Relaxed crystal structures

Ti2Cd2N (P-3m1), relaxed in r2SCAN:
{"group": "P-3m1", "cell": {"a": 3.076, "c": 9.441}, "sites": [["N", "1a", 0, 0, 0], ["Ti", "2d", "1/3", "2/3", 0.1145], ["Cd", "2d", "1/3", "2/3", 0.6326]]}

Ti2Hg2N (P-3m1), relaxed in r2SCAN:
{"group": "P-3m1", "cell": {"a": 3.125, "c": 9.239}, "sites": [["N", "1a", 0, 0, 0], ["Ti", "2d", "1/3", "2/3", 0.1145], ["Hg", "2d", "1/3", "2/3", 0.6373]]}

Ti2Hg4N (P-3m1), relaxed in r2SCAN:
{"group": "P-3m1", "cell": {"a": 3.187, "c": 14.147}, "sites": [["N", "1a", 0, 0, 0], ["Ti", "2d", "1/3", "2/3", 0.0713], ["Hg", "2d", "1/3", "2/3", 0.7678], ["Hg", "2d", "1/3", "2/3", 0.4104]]}

Ti2Cd4N (P-3m1), relaxed in r2SCAN:
{"group": "P-3m1", "cell": {"a": 3.102, "c": 14.248}, "sites": [["N", "1a", 0, 0, 0], ["Ti", "2d", "1/3", "2/3", 0.0751], ["Cd", "2d", "1/3", "2/3", 0.7588], ["Cd", "2d", "1/3", "2/3", 0.4138]]}

Ti2Ag2N (P-3m1), relaxed in PBEsol:
{"group": "P-3m1", "cell": {"a": 2.96, "c": 9.196}, "sites": [["N", "1a", 0, 0, 0], ["Ti", "2d", "1/3", "2/3", 0.1229], ["Ag", "2d", "1/3", "2/3", 0.6277]]}

Ti4Cd5N3 (P-3m1), relaxed in r2SCAN:
{"group": "P-3m1", "cell": {"a": 3.038, "c": 22.195}, "sites": [["N", "1a", 0, 0, 0], ["Ti", "2d", "1/3", "2/3", 0.0556], ["N", "2d", "1/3", "2/3", 0.8896], ["Ti", "2c", 0, 0, 0.159], ["Cd", "2d", "1/3", "2/3", 0.2672], ["Cd", "2d", "1/3", "2/3", 0.6169], ["Cd", "1b", 0, 0, 0.5]]}

Ti4Cd5N3 (R3m), relaxed in r2SCAN:
{"group": "R3m", "cell": {"a": 3.044, "c": 65.867}, "sites": [["N", "3a", 0, 0, 0], ["N", "3a", 0, 0, 0.7038], ["N", "3a", 0, 0, 0.2962], ["Ti", "3a", 0, 0, 0.352], ["Ti", "3a", 0, 0, 0.648], ["Ti", "3a", 0, 0, 0.0534], ["Ti", "3a", 0, 0, 0.9466], ["Cd", "3a", 0, 0, 0.4231], ["Cd", "3a", 0, 0, 0.795], ["Cd", "3a", 0, 0, 0.5002], ["Cd", "3a", 0, 0, 0.8721], ["Cd", "3a", 0, 0, 0.5769]]}

Ti4Cd5N3 (P63/mmc), relaxed in r2SCAN:
{"group": "P6_3/mmc", "cell": {"a": 3.049, "c": 43.622}, "sites": [["N", "2a", 0, 0, 0], ["Ti", "4f", "1/3", "2/3", 0.0282], ["N", "4f", "1/3", "2/3", 0.556], ["Ti", "4e", 0, 0, 0.0805], ["Cd", "4f", "1/3", "2/3", 0.1353], ["Cd", "4e", 0, 0, 0.1926], ["Cd", "2c", "1/3", "2/3", 0.25]]}

Ti4Cd5N3 (R-3m), relaxed in r2SCAN:
{"group": "R-3m", "cell": {"a": 3.044, "c": 65.833}, "sites": [["N", "3a", 0, 0, 0], ["N", "6c", 0, 0, 0.2962], ["Ti", "6c", 0, 0, 0.352], ["Ti", "6c", 0, 0, 0.0534], ["Cd", "6c", 0, 0, 0.4231], ["Cd", "6c", 0, 0, 0.128], ["Cd", "3b", 0, 0, 0.5]]}
